Relaxed structures from a DFT study of a Si vacancy near the interface of Si4O5N2 on Si(001)

They can include metastable forms and reference structures, such as a clean host or a free molecule. Learned potentials proposed many of the starting structures, and made any amorphous part.

A periodic cell (H6N22O54Si153, charge -2), relaxed in r2SCAN:
235
Lattice="11.5491 0 0 0 11.5491 0 -0.5436 -0.5228 28.8671" pbc="T T T"
O 10.705 6.846 0.326
O 0.444 11.288 0.283
O 3.329 11.33 0.335
O 5.11 6.072 0.563
O 8.169 6.981 0.623
Si 10.346 11.243 0.593
Si 4.968 11.277 0.649
Si 2.171 3.62 0.688
Si 4.524 7.574 0.66
O 9.406 2.771 0.757
Si 5.271 3.377 0.758
Si 2.236 7.637 1.026
Si 1.869 11.355 1.133
Si 9.46 6.045 1.289
Si 9.609 1.58 1.863
O 5.439 8.088 1.901
Si 9.674 9.359 1.921
Si 5.543 5.309 2.009
Si 5.551 1.53 2.072
Si 1.847 5.58 2.053
Si 1.862 1.85 2.227
Si 5.597 9.683 2.305
Si 1.856 9.461 2.431
Si 7.647 5.658 3.097
Si 11.276 5.7 3.123
Si 7.629 1.693 3.264
Si 7.749 9.651 3.305
Si 11.39 1.873 3.429
Si 3.722 5.617 3.484
Si 11.349 9.529 3.513
Si 3.753 1.774 3.581
Si 3.749 9.622 3.757
Si 7.591 3.749 4.567
Si 7.576 7.583 4.562
Si 11.35 3.857 4.684
Si 11.393 7.517 4.711
Si 11.425 -0.064 4.806
Si 7.598 11.45 4.786
Si 3.739 3.737 4.873
Si 3.755 7.554 4.867
Si 3.688 -0.033 5.043
Si 5.73 3.735 6.107
Si 1.73 3.768 6.122
Si 9.448 3.751 6.076
Si 1.756 7.563 6.131
Si 5.735 7.576 6.11
Si 9.45 7.555 6.051
Si 5.702 -0.09 6.214
Si 9.501 -0.077 6.16
Si 1.721 -0.056 6.263
Si 5.678 1.837 7.531
Si 9.483 1.844 7.508
Si 1.778 5.669 7.53
Si 5.697 5.659 7.495
Si 9.451 5.667 7.479
Si 1.75 9.502 7.498
Si 5.663 9.494 7.508
Si 9.479 9.494 7.457
Si 1.748 1.876 7.556
Si 3.69 9.514 8.831
Si -0.158 1.826 8.91
Si 3.717 1.83 8.86
Si 7.574 1.809 8.903
Si -0.167 5.665 8.879
Si 3.738 5.663 8.865
Si 7.573 5.662 8.908
Si -0.16 9.514 8.861
Si 7.578 9.517 8.873
Si 3.691 -0.12 10.22
Si 3.72 3.723 10.237
Si -0.144 7.617 10.237
Si 3.693 7.621 10.223
Si -0.147 -0.124 10.266
Si 7.557 -0.122 10.277
Si -0.15 3.734 10.262
Si 7.554 3.721 10.252
Si 7.562 7.611 10.25
Si 1.795 -0.136 11.643
Si 5.59 -0.125 11.622
Si 1.798 3.694 11.608
Si 5.63 3.719 11.613
Si 9.467 3.678 11.599
Si 1.775 7.586 11.627
Si 9.493 7.635 11.604
Si 5.612 7.683 11.588
Si 9.486 -0.122 11.651
Si 9.508 5.646 12.83
Si 5.565 5.724 12.841
Si 1.777 5.617 12.947
Si 1.77 1.784 13.033
Si 5.587 1.784 12.998
Si 9.467 1.788 13.037
Si 1.824 9.495 13.052
Si 9.474 9.526 13.053
Si 5.636 9.555 13.084
Si 7.545 5.796 14.038
Si -0.19 5.468 14.245
Si 3.713 5.695 14.302
Si -0.161 1.734 14.427
Si 7.503 1.744 14.372
Si 3.692 1.834 14.424
Si -0.132 9.448 14.392
Si 3.732 9.484 14.509
Si 7.578 9.645 14.5
Si 7.352 3.877 15.284
Si -0.107 7.39 15.535
Si 7.555 7.568 15.59
Si 3.626 3.827 15.746
Si -0.177 -0.207 15.814
Si 3.742 -0.081 15.812
Si -0.246 3.634 15.83
Si 3.75 7.497 15.869
Si 7.632 0.001 16.059
Si 9.081 3.867 16.757
Si 5.641 4.46 16.796
Si 9.505 7.091 16.789
Si 5.799 6.816 16.943
Si 1.702 6.895 16.937
Si 1.755 0.18 17.038
H 1.748 1.679 17.08
Si 1.717 4.382 17.077
Si 5.583 -0.032 17.313
N 9.301 5.433 17.432
Si 9.686 -0.028 17.499
O 8.313 2.769 17.794
O 5.363 10.119 18.218
O 6.051 3.963 18.349
O 1.383 7.837 18.258
N 5.65 1.352 18.442
N 9.778 7.635 18.435
O 6.301 6.986 18.506
O 9.491 10.232 18.474
O 10.227 1.109 18.591
Si 6.906 2.606 18.616
O 1.976 3.72 18.573
Si 9.697 6.01 18.973
Si 1.839 -0.059 19.379
Si 9.393 8.938 19.438
O 11.119 5.447 19.512
N 3.558 -0.103 19.623
O 3.421 8.666 19.589
Si 4.432 9.943 19.564
Si 1.812 8.368 19.717
Si 4.535 1.324 19.804
Si 7.136 7.072 19.897
N 1.038 1.484 19.976
N 7.802 8.674 20.027
Si 10.865 1.306 20.091
O 7.401 2.322 20.123
Si 1.911 3.041 20.051
N 8.478 5.931 20.148
N 1.19 9.984 20.088
N 3.47 2.515 20.592
O 1.35 7.101 20.714
O 7.564 -0.295 20.826
O 10.373 9.013 20.782
O 5.419 9.715 20.824
Si 0.427 5.705 20.874
H 6.126 6.85 20.931
O 10.628 -0.023 20.975
O 10.148 2.476 20.965
O 1.307 4.291 21.003
Si 7.023 9.749 21.092
Si -0.093 10.164 21.231
Si 7.04 1.19 21.252
N 5.36 1.155 21.356
Si 8.993 5.656 21.767
H 2.899 0.47 22.083
Si 3.86 1.578 22.089
N 10.727 5.886 22.087
O 8.617 4.153 22.238
Si 9.241 2.667 22.325
O 7.969 1.659 22.485
O 8.053 6.704 22.569
O 7.324 9.278 22.623
O 0.535 10.274 22.729
O 5.592 7.495 23.36
Si 7.194 7.827 23.352
O 10.122 2.438 23.648
O 3.899 2.004 23.655
H 1.111 4.562 23.843
Si 10.911 6.108 23.805
Si 0.962 10.819 24.235
H 7.086 4.334 24.291
O 10.78 7.661 24.269
O 2.475 -0.122 24.41
N 0.792 5.369 24.363
O 3.148 8.1 24.37
O 9.559 5.485 24.476
O 0 0.503 24.616
Si 4.645 7.536 24.681
Si 3.545 1 24.94
Si 10.459 1.622 25.014
N 7.785 7.733 24.954
N 7.033 4.951 25.088
N 0.811 9.446 25.243
O 4.503 6.008 25.254
Si 8.31 6.061 25.346
O 4.905 0.268 25.424
Si 10.855 8.687 25.539
O 9.747 9.854 25.536
Si 2.134 8.446 25.614
O 9.19 0.867 25.674
N 5.328 8.62 25.828
Si 5.629 5.119 26.048
Si 1.23 5.471 26.039
O 2.979 1.928 26.13
O 11.025 2.693 26.065
Si 7.012 8.815 26.086
N 7.249 10.531 26.078
O 1.697 7.017 26.239
O 2.401 4.431 26.44
Si 8.878 10.971 26.355
Si 5.924 -0.054 26.679
N 5.069 3.649 26.711
O 2.909 9.316 26.718
O 10.756 7.877 26.946
Si 3.388 3.263 27.01
N -0.151 5.201 27.029
N 8.743 6.094 26.996
Si 4.429 9.123 27.198
O 6.506 1.328 27.286
O 6.15 6.054 27.264
Si 10.85 3.583 27.439
Si 10.326 6.421 27.59
O 7.389 8.327 27.599
Si 6.284 2.884 27.839
Si 7.449 6.731 27.936
N 5.072 10.569 27.877
O 9.212 10.944 27.929
O 4.43 7.931 28.261
O 0.415 2.944 28.454
H 1.04 7.349 28.59
N 3.176 2.981 28.706
Si 8.694 3.58 28.679

A periodic cell (H6N22O54Si153), relaxed in r2SCAN:
235
Lattice="11.5491 0 0 0 11.5491 0 -0.5436 -0.5228 28.8671" pbc="T T T"
O 10.767 6.909 0.299
O 0.405 11.237 0.308
O 3.302 11.311 0.328
O 5.032 6.036 0.546
Si 4.498 7.556 0.645
Si 10.316 11.199 0.571
Si 4.943 11.251 0.636
Si 2.192 3.61 0.709
O 9.663 2.845 0.818
Si 5.231 3.35 0.765
Si 2.222 7.628 1.03
Si 1.852 11.33 1.137
Si 9.4 6.928 1.395
O 5.507 8.073 1.818
Si 9.647 1.568 1.952
Si 5.513 5.309 1.986
Si 9.555 9.307 1.993
Si 5.527 1.506 2.066
Si 1.822 5.578 2.059
Si 1.859 1.829 2.222
Si 5.544 9.66 2.285
Si 1.828 9.439 2.432
Si 7.604 5.848 3.022
Si 7.608 1.773 3.243
Si 11.264 5.752 3.15
Si 7.633 9.673 3.375
Si 11.421 1.886 3.47
Si 3.706 5.598 3.488
Si 11.343 9.473 3.549
Si 3.744 1.76 3.588
Si 3.72 9.585 3.755
Si 7.623 3.858 4.5
Si 7.528 7.629 4.638
Si 11.347 3.89 4.694
Si 11.388 -0.076 4.805
Si 7.604 -0.023 4.784
Si 11.396 7.499 4.784
Si 3.732 3.728 4.873
Si 3.738 7.532 4.877
Si 3.682 -0.057 5.026
Si 1.727 3.772 6.127
Si 5.745 3.777 6.068
Si 9.44 3.782 6.067
Si 9.434 7.57 6.087
Si 1.709 -0.076 6.239
Si 5.694 -0.076 6.198
Si 9.487 -0.061 6.178
Si 1.763 7.565 6.169
Si 5.691 7.587 6.155
Si 1.726 1.866 7.534
Si 5.687 1.866 7.497
Si 9.469 1.871 7.505
Si 1.77 5.661 7.548
Si 5.685 5.661 7.509
Si 9.437 5.675 7.497
Si 1.743 9.51 7.514
Si 5.653 9.52 7.519
Si 9.463 9.51 7.476
Si 3.712 1.836 8.828
Si 3.683 9.534 8.843
Si 7.562 1.819 8.896
Si 11.379 1.835 8.904
Si 3.728 5.664 8.877
Si 7.559 5.666 8.919
Si 11.372 5.668 8.889
Si 7.564 9.527 8.886
Si 11.379 9.524 8.87
Si 3.686 -0.099 10.216
Si 3.707 3.717 10.229
Si -0.156 7.622 10.241
Si 3.686 7.63 10.223
Si -0.159 -0.111 10.266
Si 7.545 -0.109 10.278
Si -0.16 3.736 10.265
Si 7.542 3.723 10.254
Si 7.55 7.617 10.256
Si 1.787 -0.123 11.638
Si 5.581 -0.115 11.622
Si 1.788 3.692 11.607
Si 5.615 3.717 11.608
Si 9.455 3.678 11.598
Si 1.767 7.592 11.625
Si 9.482 7.638 11.605
Si 5.601 7.688 11.589
Si 9.474 -0.115 11.65
Si 9.495 5.647 12.826
Si 5.55 5.724 12.834
Si 1.769 5.619 12.941
Si 1.76 1.786 13.036
Si 5.576 1.789 12.999
Si 9.456 1.791 13.038
Si 1.817 9.502 13.044
Si 9.463 9.53 13.05
Si 5.626 9.561 13.079
Si 7.529 5.795 14.031
Si -0.201 5.467 14.237
Si 3.704 5.695 14.297
Si -0.172 1.733 14.425
Si 7.491 1.746 14.369
Si 3.684 1.835 14.424
Si -0.14 9.451 14.381
Si 3.722 9.486 14.503
Si 7.566 9.648 14.494
Si 7.337 3.879 15.279
Si -0.119 7.391 15.523
Si 7.536 7.57 15.581
Si 3.618 3.828 15.741
Si -0.187 -0.21 15.807
Si 3.737 -0.083 15.809
Si -0.256 3.635 15.824
Si 3.74 7.498 15.859
Si 7.62 0.003 16.051
Si 9.07 3.868 16.747
Si 5.631 4.461 16.797
Si 9.489 7.093 16.774
Si 5.785 6.817 16.941
Si 1.691 6.894 16.922
Si 1.748 0.187 17.024
H 1.739 1.686 17.057
Si 1.707 4.384 17.066
Si 5.576 -0.035 17.314
N 9.286 5.436 17.417
Si 9.671 -0.03 17.486
O 8.306 2.769 17.785
O 1.375 7.836 18.241
O 5.363 10.12 18.226
O 6.046 3.962 18.347
N 5.642 1.353 18.434
N 9.754 7.639 18.419
O 6.279 6.989 18.506
O 9.454 10.237 18.466
O 10.222 1.109 18.572
Si 6.901 2.604 18.609
O 1.97 3.724 18.561
Si 9.682 6.013 18.956
Si 1.834 -0.055 19.362
Si 9.366 8.939 19.424
O 11.107 5.45 19.489
N 3.551 -0.104 19.62
O 3.414 8.666 19.581
Si 4.426 9.942 19.567
Si 1.805 8.37 19.697
Si 4.527 1.325 19.793
Si 7.118 7.067 19.893
N 1.032 1.487 19.962
Si 1.904 3.043 20.037
N 7.785 8.665 20.038
Si 10.858 1.309 20.07
O 7.4 2.305 20.115
N 8.465 5.928 20.137
N 1.178 9.986 20.059
N 3.463 2.519 20.585
O 1.34 7.105 20.698
O 7.555 -0.311 20.848
Si 0.424 5.707 20.843
O 10.356 9.012 20.762
O 5.403 9.707 20.837
O 10.138 2.479 20.945
H 6.123 6.834 20.942
O 10.618 -0.017 20.959
O 1.301 4.295 20.99
Si 7.007 9.735 21.106
Si 7.028 1.178 21.244
Si -0.109 10.163 21.189
N 5.349 1.153 21.348
Si 8.99 5.649 21.744
H 2.877 0.486 22.077
Si 3.852 1.581 22.075
N 10.723 5.879 22.062
O 8.611 4.154 22.237
Si 9.221 2.664 22.293
O 7.955 1.657 22.48
O 8.086 6.691 22.596
O 7.313 9.259 22.645
O 0.523 10.256 22.691
O 5.636 7.427 23.406
Si 7.227 7.81 23.375
O 10.107 2.422 23.622
O 3.909 1.984 23.658
H 1.216 4.691 23.75
Si 10.906 6.12 23.763
O 10.746 7.675 24.222
Si 0.962 10.797 24.177
H 7.011 4.415 24.278
N 0.813 5.42 24.325
O 2.464 -0.14 24.373
O 3.2 8.078 24.368
O 9.601 5.464 24.497
O -0.016 0.464 24.59
Si 4.686 7.508 24.712
Si 3.542 0.961 24.911
Si 10.462 1.595 24.955
N 7.827 7.705 24.989
N 7.051 4.935 25.144
N 0.827 9.426 25.192
O 4.881 0.187 25.404
O 4.539 6.015 25.373
Si 8.345 6.033 25.361
Si 10.867 8.688 25.487
Si 2.164 8.461 25.577
O 9.776 9.872 25.553
O 9.205 0.891 25.715
N 5.37 8.586 25.864
O -0.461 2.683 25.985
Si 1.29 5.513 25.972
O 2.978 1.869 26.132
Si 5.673 5.12 26.137
N 7.266 10.47 26.114
O 1.756 7.035 26.245
Si 7.053 8.736 26.154
Si 8.878 10.968 26.346
O 2.379 4.392 26.378
Si 5.893 -0.155 26.648
N 5.018 3.62 26.677
O 2.925 9.356 26.67
O 10.795 7.874 26.898
Si 3.344 3.231 26.974
N -0.069 5.22 27.012
N 8.815 6.03 27.006
Si 4.419 9.084 27.189
O 6.431 1.247 27.257
Si -0.453 3.589 27.313
O 6.244 5.936 27.427
Si 10.375 6.432 27.547
O 7.445 8.229 27.666
Si 6.047 2.742 27.769
O 7.548 3.437 27.861
N 5.069 10.511 27.889
O 9.19 10.998 27.941
Si 7.582 6.621 28.091
O 4.349 7.863 28.206
O 0.49 2.896 28.407
Si 9.019 3.225 28.401
H 1.061 7.356 28.58
N 3.159 2.975 28.69

A periodic cell (H6N22O54Si153, charge +2), relaxed in HSE06:
235
Lattice="11.5491 0 0 0 11.5491 0 -0.5436 -0.5228 28.8671" pbc="T T T"
O 10.578 6.777 0.337
O 0.396 11.271 0.309
O 3.304 11.318 0.334
O 5.049 6.055 0.553
Si 4.517 7.577 0.634
Si 4.948 11.261 0.603
Si 10.311 11.277 0.561
Si 5.24 3.357 0.73
Si 2.204 3.55 0.693
O 9.643 2.913 0.843
Si 2.236 7.636 1.043
Si 1.852 11.331 1.12
Si 9.132 7.164 1.168
O 5.507 8.084 1.824
Si 5.55 1.517 2.04
Si 9.659 1.619 1.955
Si 5.581 5.315 1.952
Si 1.95 5.55 2.031
Si 9.538 9.407 1.965
Si 1.896 1.809 2.237
Si 5.545 9.677 2.27
Si 1.843 9.444 2.429
Si 7.701 5.862 3.029
Si 7.627 1.774 3.237
Si 7.632 9.708 3.372
Si 11.458 1.836 3.465
Si 3.817 5.603 3.539
Si 11.35 9.454 3.51
Si 3.79 1.751 3.585
Si 0.308 5.611 3.677
Si 3.736 9.599 3.751
Si 7.698 3.837 4.505
Si 7.577 7.656 4.625
Si 7.622 -0.007 4.796
Si 11.403 11.432 4.812
Si 3.806 3.707 4.886
Si 11.444 3.693 4.889
Si 3.781 7.553 4.884
Si 11.408 7.564 4.873
Si 3.712 -0.055 5.037
Si 5.816 3.777 6.084
Si 9.463 3.762 6.135
Si 9.431 7.561 6.138
Si 1.736 -0.096 6.239
Si 5.721 -0.081 6.209
Si 9.505 -0.073 6.186
Si 1.871 3.724 6.241
Si 1.839 7.549 6.217
Si 5.74 7.581 6.155
Si 9.496 1.838 7.541
Si 5.732 1.855 7.509
Si 5.721 5.66 7.518
Si 9.465 5.665 7.539
Si 1.775 9.511 7.54
Si 5.695 9.514 7.524
Si 9.487 9.513 7.503
Si 1.778 1.803 7.596
Si 1.806 5.65 7.594
Si -0.139 1.821 8.932
Si 3.77 1.814 8.858
Si 7.59 1.8 8.925
Si -0.148 5.661 8.921
Si 3.775 5.659 8.904
Si 7.581 5.658 8.945
Si -0.142 9.516 8.888
Si 3.728 9.516 8.851
Si 7.59 9.518 8.909
Si 3.726 -0.122 10.237
Si 3.735 3.704 10.243
Si 3.716 7.624 10.242
Si -0.131 -0.124 10.287
Si 7.57 -0.123 10.303
Si -0.134 3.724 10.284
Si 7.564 3.711 10.269
Si -0.129 7.619 10.261
Si 7.575 7.61 10.275
Si 1.817 -0.134 11.649
Si 5.611 -0.132 11.645
Si 1.815 3.684 11.616
Si 5.639 3.704 11.62
Si 9.478 3.67 11.608
Si 1.793 7.586 11.637
Si 9.507 7.635 11.62
Si 5.627 7.683 11.607
Si 9.501 -0.124 11.667
Si 9.518 5.64 12.829
Si 5.567 5.712 12.837
Si 1.789 5.612 12.945
Si 1.782 1.781 13.04
Si 5.594 1.78 13.009
Si 9.476 1.786 13.045
Si 1.839 9.495 13.055
Si 5.648 9.549 13.101
Si 9.483 9.524 13.063
Si 7.548 5.788 14.023
Si -0.18 5.461 14.238
Si 3.721 5.688 14.296
Si -0.152 1.731 14.425
Si 7.51 1.738 14.371
Si 3.701 1.83 14.427
Si -0.119 9.447 14.389
Si 3.738 9.479 14.512
Si 7.587 9.645 14.506
Si 7.352 3.874 15.27
Si -0.102 7.383 15.523
Si 7.551 7.556 15.568
Si 3.627 3.824 15.736
Si -0.174 -0.207 15.802
Si 3.742 -0.084 15.808
Si -0.245 3.634 15.819
Si 3.752 7.486 15.854
Si 7.628 0.003 16.055
Si 9.077 3.861 16.746
Si 5.642 4.458 16.779
Si 9.498 7.076 16.762
Si 5.797 6.81 16.925
Si 1.707 6.882 16.92
Si 1.754 0.202 17.018
H 1.746 1.702 17.02
Si 1.716 4.38 17.06
Si 5.575 -0.028 17.314
N 9.304 5.426 17.413
Si 9.68 -0.027 17.478
O 8.302 2.76 17.767
O 1.399 7.816 18.239
O 5.354 10.128 18.211
O 6.049 3.958 18.323
N 5.641 1.357 18.427
N 9.747 7.636 18.398
O 9.465 10.23 18.434
O 6.288 6.991 18.483
O 10.223 1.101 18.57
Si 6.901 2.604 18.598
O 1.96 3.728 18.555
Si 9.681 6.02 18.951
Si 1.834 -0.048 19.357
Si 9.369 8.941 19.399
O 11.096 5.464 19.505
N 3.549 -0.094 19.604
O 3.418 8.674 19.576
Si 4.42 9.953 19.552
Si 1.814 8.368 19.692
Si 4.522 1.334 19.782
Si 7.12 7.085 19.87
N 1.03 1.49 19.952
Si 1.894 3.05 20.03
N 7.786 8.683 20.009
N 1.186 9.986 20.049
Si 10.861 1.298 20.067
O 7.394 2.315 20.105
N 8.462 5.948 20.128
N 3.451 2.52 20.573
O 1.339 7.113 20.701
O 10.36 9.008 20.73
O 7.548 -0.295 20.843
Si 0.422 5.721 20.847
O 5.402 9.723 20.816
H 6.12 6.864 20.919
O 10.635 -0.027 20.957
O 10.138 2.456 20.953
O 1.292 4.304 20.985
Si 7.002 9.751 21.073
Si 7.017 1.192 21.233
Si -0.105 10.148 21.172
N 5.34 1.17 21.338
Si 8.982 5.654 21.728
H 2.882 0.467 22.063
Si 3.835 1.582 22.053
N 10.712 5.906 22.073
O 8.623 4.156 22.213
Si 9.212 2.662 22.282
O 7.938 1.671 22.473
O 8.046 6.664 22.591
O 7.293 9.254 22.608
O 0.505 10.21 22.689
Si 7.173 7.806 23.312
O 5.575 7.45 23.356
O 3.857 1.993 23.638
O 10.075 2.432 23.634
H 1.205 4.714 23.764
Si 10.87 6.117 23.774
H 6.984 4.405 24.248
Si 0.916 10.774 24.166
O 10.705 7.646 24.317
O 2.405 -0.135 24.374
N 0.763 5.404 24.354
O 3.127 8.084 24.361
O 9.556 5.454 24.49
O -0.078 0.429 24.563
Si 4.627 7.531 24.656
Si 3.484 0.974 24.879
Si 10.445 1.588 24.942
N 7.762 7.718 24.935
N 7.001 4.948 25.099
N 0.777 9.427 25.226
O 4.481 6.034 25.312
Si 8.291 6.055 25.302
O 4.822 0.203 25.384
Si 2.114 8.456 25.585
Si 10.834 8.673 25.561
O 9.73 9.843 25.639
O 9.199 0.907 25.741
N 5.313 8.618 25.806
O -0.435 2.649 25.986
Si 1.234 5.52 25.989
O 2.938 1.89 26.11
Si 5.612 5.137 26.061
Si 6.998 8.793 26.051
N 7.228 10.517 26.063
O 1.699 7.037 26.27
O 2.322 4.408 26.427
Si 8.841 10.989 26.353
Si 5.85 -0.127 26.602
N 4.979 3.644 26.645
O 2.884 9.331 26.69
Si 3.312 3.24 26.948
N -0.133 5.21 27.04
N 8.732 6.067 26.968
O 10.752 7.858 26.99
O 6.391 1.271 27.218
Si 4.395 9.099 27.157
Si -0.46 3.561 27.298
O 6.152 5.967 27.361
Si 10.287 6.398 27.562
O 7.36 8.303 27.576
Si 6.02 2.765 27.713
O 7.528 3.442 27.848
Si 7.462 6.712 27.946
N 5.045 10.53 27.856
O 9.129 -0.5 27.961
O 4.365 7.903 28.216
Si 8.996 3.159 28.341
O 0.46 2.91 28.443
H 1 7.263 28.618
N 3.159 2.971 28.679

A periodic cell (H6N22O54Si153, charge +1, net moment 1 μB), relaxed in HSE06:
235
Lattice="11.5491 0 0 0 11.5491 0 -0.5436 -0.5228 28.8671" pbc="T T T"
O 10.576 6.777 0.336
O 0.394 11.266 0.311
O 3.299 11.314 0.337
O 5.06 6.055 0.55
Si 4.505 7.568 0.641
Si 4.941 11.261 0.618
Si 10.31 11.266 0.576
Si 5.234 3.365 0.747
Si 2.196 3.584 0.714
O 9.639 2.893 0.842
Si 2.225 7.607 1.056
Si 1.848 11.329 1.133
Si 9.135 7.141 1.197
O 5.507 8.086 1.817
Si 5.544 1.518 2.047
Si 9.664 1.608 1.97
Si 5.58 5.324 1.965
Si 9.544 9.393 1.977
Si 1.909 5.544 2.082
Si 1.884 1.814 2.237
Si 5.541 9.674 2.279
Si 1.834 9.434 2.429
Si 7.705 5.863 3.013
Si 7.625 1.772 3.241
Si 7.631 9.702 3.374
Si 11.454 1.85 3.487
Si 0.008 5.609 3.469
Si 3.796 5.594 3.516
Si 11.348 9.436 3.534
Si 3.779 1.753 3.589
Si 3.728 9.586 3.755
Si 7.702 3.842 4.503
Si 7.585 7.649 4.627
Si 7.624 -0.01 4.798
Si 11.428 7.513 4.847
Si 11.407 11.43 4.808
Si 3.798 3.712 4.886
Si 11.456 3.744 4.86
Si 3.774 7.537 4.882
Si 3.709 -0.061 5.032
Si 5.81 3.776 6.075
Si 9.481 3.756 6.117
Si 5.737 7.577 6.145
Si 9.456 7.563 6.118
Si 1.736 -0.097 6.243
Si 5.719 -0.083 6.206
Si 9.511 -0.075 6.186
Si 1.844 3.719 6.22
Si 1.818 7.555 6.202
Si 9.5 1.842 7.534
Si 5.734 1.856 7.505
Si 5.724 5.658 7.513
Si 9.469 5.664 7.521
Si 1.785 9.502 7.534
Si 5.697 9.509 7.519
Si 9.492 9.506 7.496
Si 1.787 1.811 7.587
Si 1.811 5.649 7.576
Si -0.132 1.819 8.923
Si 3.771 1.808 8.856
Si 7.595 1.798 8.918
Si -0.143 5.659 8.906
Si 3.772 5.658 8.893
Si 7.589 5.657 8.934
Si -0.135 9.516 8.881
Si 3.73 9.519 8.851
Si 7.595 9.517 8.901
Si 3.735 -0.122 10.236
Si 3.74 3.704 10.236
Si 3.72 7.622 10.235
Si -0.127 -0.125 10.281
Si 7.574 -0.125 10.298
Si -0.13 3.724 10.274
Si 7.569 3.711 10.262
Si -0.126 7.616 10.251
Si 7.579 7.608 10.268
Si 1.822 -0.135 11.643
Si 5.616 -0.133 11.645
Si 1.818 3.684 11.609
Si 5.643 3.704 11.615
Si 9.483 3.669 11.601
Si 1.796 7.585 11.63
Si 9.511 7.633 11.613
Si 5.631 7.681 11.601
Si 9.505 -0.125 11.661
Si 9.523 5.639 12.824
Si 5.572 5.712 12.834
Si 1.793 5.612 12.94
Si 1.785 1.78 13.034
Si 5.6 1.78 13.006
Si 9.479 1.785 13.04
Si 1.842 9.494 13.05
Si 5.653 9.548 13.097
Si 9.487 9.522 13.059
Si 7.553 5.788 14.021
Si -0.176 5.462 14.235
Si 3.724 5.687 14.293
Si -0.148 1.732 14.421
Si 7.515 1.739 14.37
Si 3.704 1.831 14.423
Si -0.116 9.446 14.386
Si 3.742 9.479 14.508
Si 7.591 9.643 14.504
Si 7.356 3.875 15.27
Si -0.099 7.383 15.522
Si 7.557 7.555 15.567
Si 3.63 3.824 15.735
Si -0.172 -0.207 15.8
Si 3.744 -0.084 15.805
Si -0.242 3.634 15.818
Si 3.756 7.486 15.851
Si 7.63 0.003 16.053
Si 9.081 3.862 16.746
Si 5.645 4.458 16.777
Si 9.502 7.077 16.763
Si 5.801 6.81 16.922
Si 1.711 6.883 16.918
Si 1.756 0.202 17.018
H 1.75 1.702 17.028
Si 1.719 4.381 17.059
Si 5.576 -0.026 17.312
N 9.306 5.427 17.417
Si 9.682 -0.026 17.477
O 8.304 2.763 17.771
O 1.403 7.816 18.241
O 5.354 10.131 18.213
O 6.049 3.959 18.324
N 5.64 1.359 18.429
N 9.749 7.637 18.401
O 9.469 10.232 18.438
O 6.292 6.992 18.483
O 10.223 1.102 18.573
Si 6.901 2.605 18.598
O 1.962 3.731 18.558
Si 9.682 6.021 18.954
Si 1.833 -0.046 19.356
Si 9.371 8.943 19.402
O 11.096 5.465 19.509
N 3.549 -0.092 19.608
O 3.418 8.676 19.581
Si 4.421 9.955 19.554
Si 1.815 8.369 19.693
Si 4.523 1.335 19.784
Si 7.122 7.087 19.871
N 1.03 1.492 19.954
Si 1.895 3.052 20.032
N 7.788 8.685 20.012
Si 10.861 1.3 20.069
O 7.393 2.316 20.106
N 8.463 5.95 20.132
N 1.186 9.987 20.05
N 3.451 2.521 20.577
O 1.339 7.115 20.703
O 10.362 9.011 20.734
O 7.548 -0.293 20.845
O 5.403 9.725 20.817
Si 0.42 5.723 20.852
H 6.119 6.867 20.916
O 10.636 -0.026 20.958
O 10.139 2.457 20.958
O 1.292 4.306 20.988
Si 7.004 9.751 21.077
Si 7.017 1.194 21.235
Si -0.103 10.151 21.176
N 5.34 1.17 21.34
Si 8.981 5.659 21.734
H 2.883 0.466 22.064
Si 3.835 1.581 22.058
N 10.712 5.909 22.076
O 8.622 4.158 22.213
Si 9.212 2.664 22.288
O 7.937 1.674 22.474
O 8.041 6.671 22.587
O 7.292 9.256 22.611
O 0.509 10.218 22.691
Si 7.171 7.809 23.321
O 5.573 7.456 23.361
O 3.859 1.992 23.641
O 10.071 2.433 23.64
H 1.188 4.701 23.777
Si 10.868 6.121 23.781
Si 0.915 10.781 24.173
H 6.983 4.403 24.254
O 10.706 7.652 24.314
O 2.404 -0.127 24.377
N 0.76 5.408 24.358
O 3.127 8.085 24.363
O 9.548 5.461 24.485
O -0.081 0.435 24.564
Si 4.626 7.531 24.666
Si 3.485 0.979 24.891
N 7.759 7.722 24.94
Si 10.44 1.59 24.953
N 6.999 4.951 25.102
N 0.775 9.429 25.225
O 4.482 6.032 25.314
Si 8.287 6.057 25.312
O 4.822 0.205 25.391
Si 2.114 8.459 25.588
Si 10.831 8.676 25.564
O 9.729 9.847 25.637
O 9.194 0.902 25.744
N 5.31 8.617 25.816
O -0.447 2.655 25.993
Si 1.231 5.521 25.998
O 2.938 1.898 26.115
Si 5.612 5.137 26.071
Si 6.994 8.792 26.065
N 7.225 10.516 26.072
O 1.696 7.041 26.267
O 2.323 4.411 26.425
Si 8.838 10.986 26.366
Si 5.846 -0.127 26.616
N 4.979 3.646 26.654
O 2.883 9.341 26.684
Si 3.311 3.246 26.967
N -0.137 5.211 27.04
N 8.733 6.071 26.971
O 10.751 7.859 26.987
O 6.386 1.274 27.224
Si 4.389 9.099 27.169
Si -0.465 3.563 27.312
O 6.157 5.976 27.359
Si 10.286 6.401 27.569
O 7.363 8.302 27.584
Si 6.016 2.768 27.732
O 7.527 3.445 27.854
N 5.041 10.528 27.865
O 9.13 -0.507 27.968
Si 7.467 6.709 27.966
O 4.344 7.897 28.215
O 0.465 2.911 28.442
Si 8.993 3.162 28.359
H 1 7.269 28.628
N 3.155 2.981 28.689
